Relaxed surfaces of GeBi12O20 (I-4)

Miller indices refer to the conventional cell with roughly a = 13.9 Å, c = 5.6 Å. A slab's termination, or an adsorbate's site, needn't be the most stable one. Unless it was free, the lattice is the bulk crystal's, which may come from another functional.

A (130) slab (36 Bi, 3 Ge and 60 O atoms), relaxed in r2SCAN with the first 33 atoms held:
99
Lattice="5.5984 0 0 2.7992 22.0118 0 0 0 27.3161" pbc="T T F"
Bi 5.488 10.204 11.632
O 3.789 12.188 12.136
Bi 2.845 4.136 12.273
O 4.648 5.673 12.316
Bi 2.91 19.986 12.259
O 6.549 11.865 12.387
O 1.411 0.001 12.481
O 6.605 18.498 12.487
O 1.809 5.925 12.639
Bi 5.48 13.842 12.651
O 4.592 16.439 12.77
O 6.53 8.865 12.903
Bi 2.918 7.797 13.023
Bi 5.553 1.385 13.391
O 7.466 21.257 13.598
O 1.388 3.225 13.657
O 4.187 9.982 13.659
O 1.868 13.962 13.718
Ge 5.598 17.609 13.658
Bi 2.753 11.822 13.925
Bi 5.717 5.41 14.293
O 3.731 4.342 14.413
O 4.592 18.78 14.546
O 4.608 7.282 14.678
Bi 5.48 21.377 14.665
O 4.211 13.206 14.835
O 6.605 16.721 14.829
O 3.749 1.342 14.929
O 1.849 7.534 15
Bi 5.644 9.071 15.044
Bi 2.91 15.233 15.057
O 0.99 1.02 15.181
Bi 2.689 3.003 15.684
Bi 2.438 1.623 7.491
O 1.011 3.471 7.699
Bi 2.954 17.373 7.9
Bi 5.778 10.909 7.992
O 4.42 18.967 7.989
O 3.674 3.149 8.146
Bi 2.627 5.238 8.246
O 3.992 9.6 8.212
O 7.103 12.941 8.163
O 7.323 19.055 8.166
O 3.792 0.295 8.552
Bi 2.926 20.843 8.598
O 2.008 7.373 8.679
Bi 5.681 14.397 8.871
Ge 2.826 8.812 9.244
O 6.986 16.37 9.214
O 1.37 1.251 9.299
O 4.796 12.221 9.266
Bi 5.479 3.192 9.384
O 4.532 5.319 9.387
O 1.431 9.974 9.536
Bi 5.681 18.608 9.712
O 3.786 17.287 9.861
O 1.55 4.82 10.104
Bi 2.716 12.534 10.153
O 4.597 20.545 10.173
O 3.742 14.444 10.362
O 7.47 20.678 10.503
Bi 2.914 0.252 10.607
Bi 5.75 6.518 10.663
O 6.625 14.169 10.746
O 3.598 8.412 10.77
Bi 2.612 16.065 11.159
Bi 2.612 19.154 16.157
O 0.799 4.795 16.546
O 6.625 21.05 16.57
Bi 2.95 6.689 16.653
Bi 5.713 12.956 16.71
O 1.872 14.541 16.813
O 3.742 20.775 16.954
O 4.597 14.674 17.144
Bi 5.515 0.673 17.163
O 4.35 8.387 17.212
O 3.786 17.932 17.455
Bi 5.681 16.611 17.604
O 4.23 3.233 17.781
O 1.733 7.888 17.929
Bi 2.679 10.015 17.933
O 4.169 11.956 18.017
O 1.997 0.986 18.05
Ge 5.625 4.395 18.072
O 6.986 18.849 18.102
Bi 5.681 20.822 18.445
O 4.807 5.834 18.637
Bi 2.926 14.376 18.718
O 6.591 12.912 18.764
O 1.193 3.607 19.105
Bi 5.426 7.97 19.07
O 4.304 0.266 19.153
O 6.473 10.058 19.17
O 7.323 16.164 19.15
Bi 2.978 2.298 19.324
O 4.42 16.252 19.328
Bi 2.954 17.846 19.416
O 3.81 9.736 19.618
Bi 5.237 11.584 19.826

A (100) slab (24 Bi, 2 Ge and 40 O atoms), relaxed in r2SCAN with the first 34 atoms held:
66
Lattice="5.5984 0 0 0 13.9215 0 0 0 29.9481" pbc="T T F"
Ge 2.799 6.961 11.494
O 4.187 11.51 11.769
Bi 5.488 4.264 12.069
O 1.793 5.748 12.323
O 0.932 10.44 12.59
O 3.805 7.79 12.706
Bi 2.753 1.577 12.879
Bi 0.046 12.536 13.071
O 0.95 3.022 13.406
Bi 2.918 10.216 13.641
O 3.789 3.159 13.792
O 4.211 0.276 13.905
Bi 0.111 7.536 14.191
O 1.849 12.009 14.516
Bi 2.681 4.814 14.749
O 4.608 11.623 14.653
O 1.868 1.096 14.975
O 4.667 5.864 14.973
Bi 5.48 2.147 15.199
O 1.809 9.259 15.295
O 4.648 8.873 15.432
Bi 2.91 13.346 15.757
O 1.411 6.685 16.043
O 0.99 3.802 16.156
Bi 0.118 10.666 16.307
O 3.749 3.939 16.542
Bi 2.845 8.346 16.877
Bi 5.553 5.383 17.069
O 1.006 13.092 17.242
O 3.731 10.442 17.358
O 4.592 1.213 17.625
Bi 2.689 2.697 17.879
O 1.388 9.372 18.179
Ge 0 0 18.454
Bi 3.29 0.824 7.296
Bi 0.258 11.78 7.85
O 2.102 13.046 7.943
O 4.618 2.377 8.23
O 4.806 13.579 8.426
O 2.01 1.92 8.526
O 4.196 10.894 8.927
Bi 3.017 3.936 9.477
Bi 0.237 1.553 9.675
O 1.221 11.102 9.662
Bi 3.089 12.283 9.947
O 1.068 3.49 10.438
O 3.722 5.907 10.408
O 1.845 8.23 10.745
Bi 0.149 9.565 10.836
O 4.024 2.787 10.978
O 1.224 4.174 18.97
Bi 2.948 11.317 19.112
O 4.644 12.652 19.204
O 0.923 1.053 19.541
O 3.868 3.47 19.51
Bi 0.29 8.599 20.001
Bi 3.036 5.407 20.273
O 4.02 9.78 20.286
Bi 0.218 3.025 20.471
O 1.397 9.989 21.021
O 4.809 5.041 21.422
O 2.007 7.303 21.522
O 1.819 4.584 21.718
O 4.902 7.837 22.005
Bi 3.057 9.102 22.098
Bi 0.491 6.137 22.652

A (110) slab (24 Bi, 2 Ge and 40 O atoms), relaxed in r2SCAN with the first 38 atoms held:
66
Lattice="5.5984 0 0 2.7992 9.844 0 0 0 33.9631" pbc="T T F"
Bi 2.753 4.786 11.557
O 4.211 6.432 11.752
O 0.932 1.685 11.965
O 4.187 3.022 12.142
Bi 2.918 0.784 12.55
O 7.447 8.412 12.868
O 4.608 8.781 13.044
Bi 5.644 7.017 13.517
Bi 5.644 2.827 13.788
O 4.608 1.063 14.26
O 1.849 1.432 14.437
Bi 2.918 9.06 14.754
O 4.187 6.822 15.162
O 6.53 8.159 15.339
O 4.211 3.412 15.552
Bi 2.753 5.058 15.747
Bi 2.91 1.5 16.26
O 1.868 3.235 16.889
O 1.006 0.271 17.13
O 6.549 5.706 17.142
Bi 5.488 7.53 17.074
O 3.789 5.53 17.511
Bi 5.48 3.82 17.79
O 7.391 8.4 18.303
Ge 0 0 18.574
O 4.592 1.444 18.845
Bi 2.681 6.024 19.358
O 6.589 4.314 19.637
O 3.749 4.137 20.007
O 3.805 9.573 20.018
Bi 2.689 2.314 20.074
O 4.667 6.609 20.259
Bi 5.709 8.344 20.888
Bi 5.553 4.786 21.401
O 7.01 6.432 21.596
O 3.731 1.685 21.809
O 1.388 3.022 21.986
Bi 5.717 0.784 22.394
Bi 2.781 7.793 7.13
O 3.999 5.903 7.446
O 6.823 9.312 7.728
O 7.028 6.221 7.803
Bi 2.584 4.387 7.925
O 4.22 8.41 8.621
Ge 5.551 9.628 8.905
O 1.96 1.362 9.024
Bi 5.432 6.132 9.4
O 6.554 4.098 9.669
O 3.711 4.378 9.711
Bi 5.717 2.174 10.076
O 6.252 9.221 10.458
O 7.37 6.551 10.614
Bi 2.85 8.296 11.072
O 4.575 8.495 22.71
O 7.335 8.814 22.961
Bi 2.751 7.034 23.482
Bi 2.986 2.958 23.56
O 4.754 1.652 24.216
O 1.839 1.308 24.33
O 6.367 6.63 24.565
Bi 5.475 8.839 24.632
O 3.605 8.066 25.215
O 1.756 3.771 25.476
Bi 5.956 2.137 25.831
O 4.769 4.008 25.891
Bi 6.255 5.382 26.245

A (001) slab (48 Bi, 4 Ge and 80 O atoms), relaxed in r2SCAN with the first 46 atoms held:
132
Lattice="13.9215 0 0 0 13.9215 0 0 0 25.6805" pbc="T T F"
Bi 3.256 2.147 11.322
Bi 6.385 4.264 11.33
Bi 7.536 9.658 11.33
Bi 10.666 11.774 11.322
Ge 0 0 11.441
Bi 1.386 5.383 11.395
Bi 12.536 8.538 11.395
Bi 8.538 1.386 11.486
Bi 5.383 12.536 11.486
Bi 11.774 3.256 11.559
Bi 9.658 6.385 11.551
Bi 4.264 7.536 11.551
Bi 2.147 10.666 11.559
O 12.709 0.83 12.447
O 5.048 3.022 12.391
O 8.057 3.482 12.372
O 2.299 3.802 12.431
O 11.623 10.12 12.431
O 5.864 10.44 12.372
O 8.873 10.899 12.391
O 1.213 13.092 12.447
O 13.646 4.549 12.828
O 0.276 9.372 12.828
O 2.412 6.685 12.852
O 11.51 7.236 12.852
O 10.763 4.662 13.25
O 6.131 5.748 13.234
O 7.79 8.173 13.234
O 3.159 9.259 13.25
O 3.479 1.096 13.308
O 9.983 1.913 13.29
O 3.939 12.009 13.29
O 10.442 12.825 13.308
Bi 0.576 2.697 14.129
Bi 3.705 4.814 14.121
Bi 10.216 9.108 14.121
Bi 13.346 11.224 14.129
Bi 5.575 1.577 14.194
Ge 6.961 6.961 14.24
Bi 8.346 12.344 14.194
Bi 12.344 5.575 14.286
Bi 1.577 8.346 14.286
Bi 11.224 0.576 14.35
Bi 9.108 3.705 14.358
Bi 4.814 10.216 14.358
Bi 2.697 13.346 14.35
O 0.168 4.442 7.507
O 13.753 9.48 7.507
O 3.708 1.356 7.605
O 10.213 12.565 7.605
O 9.11 1.555 7.699
O 4.811 12.366 7.699
O 11.102 3.655 7.772
O 2.819 10.267 7.772
O 5.869 5.887 8.224
O 8.053 8.034 8.224
Bi 12.368 5.136 8.448
Bi 1.553 8.785 8.448
Bi 10.702 0.456 8.464
Bi 5.692 1.671 8.461
Bi 3.885 4.999 8.518
Bi 10.037 8.922 8.518
Bi 8.229 12.251 8.461
Bi 3.22 13.465 8.464
Bi 0.71 2.696 8.602
Bi 9.183 3.454 8.603
Bi 4.738 10.467 8.603
Bi 13.211 11.225 8.602
Ge 6.961 6.961 9.084
O 4.85 3.367 9.379
O 9.072 10.554 9.379
O 2.127 3.787 9.652
O 11.794 10.135 9.652
O 4.737 0.347 9.887
O 13.149 3.658 9.852
O 0.773 10.263 9.852
O 9.184 13.575 9.887
O 7.189 2.367 10.129
O 8.029 5.925 10.058
O 5.892 7.997 10.058
O 6.732 11.555 10.129
O 10.051 2.306 10.3
O 3.87 11.616 10.3
O 3.541 5.875 10.41
O 10.38 8.047 10.41
O 0.935 1.201 10.534
O 10.914 5.015 10.483
O 3.007 8.906 10.483
O 12.986 12.72 10.534
O 8.162 6.026 15.147
O 5.759 7.896 15.147
O 1.946 3.954 15.197
O 11.976 9.968 15.197
O 12.835 3.42 15.27
O 1.086 10.502 15.27
O 4.655 3.091 15.38
O 9.266 10.831 15.38
O 4.594 0.228 15.552
O 1.036 1.069 15.623
O 12.885 12.853 15.623
O 9.327 13.693 15.552
O 7.308 2.224 15.793
O 3.303 6.188 15.828
O 10.619 7.733 15.828
O 6.614 11.698 15.793
O 10.748 4.834 16.028
O 3.174 9.088 16.028
O 10.328 2.111 16.301
O 3.594 11.811 16.301
Ge 0 0 16.596
Bi 3.507 2.223 17.078
Bi 9.657 6.251 17.078
Bi 4.264 7.671 17.078
Bi 10.415 11.699 17.078
Bi 8.631 1.268 17.22
Bi 11.96 3.076 17.162
Bi 6.505 3.741 17.216
Bi 1.824 5.408 17.232
Bi 12.097 8.514 17.232
Bi 7.417 10.181 17.216
Bi 1.961 10.845 17.162
Bi 5.29 12.653 17.22
O 12.848 1.092 17.457
O 1.073 12.829 17.457
O 3.306 4.142 17.908
O 10.616 9.78 17.908
O 5.406 2.149 17.981
O 8.516 11.772 17.981
O 8.317 3.252 18.076
O 5.605 10.669 18.076
O 11.403 6.793 18.173
O 2.519 7.129 18.173
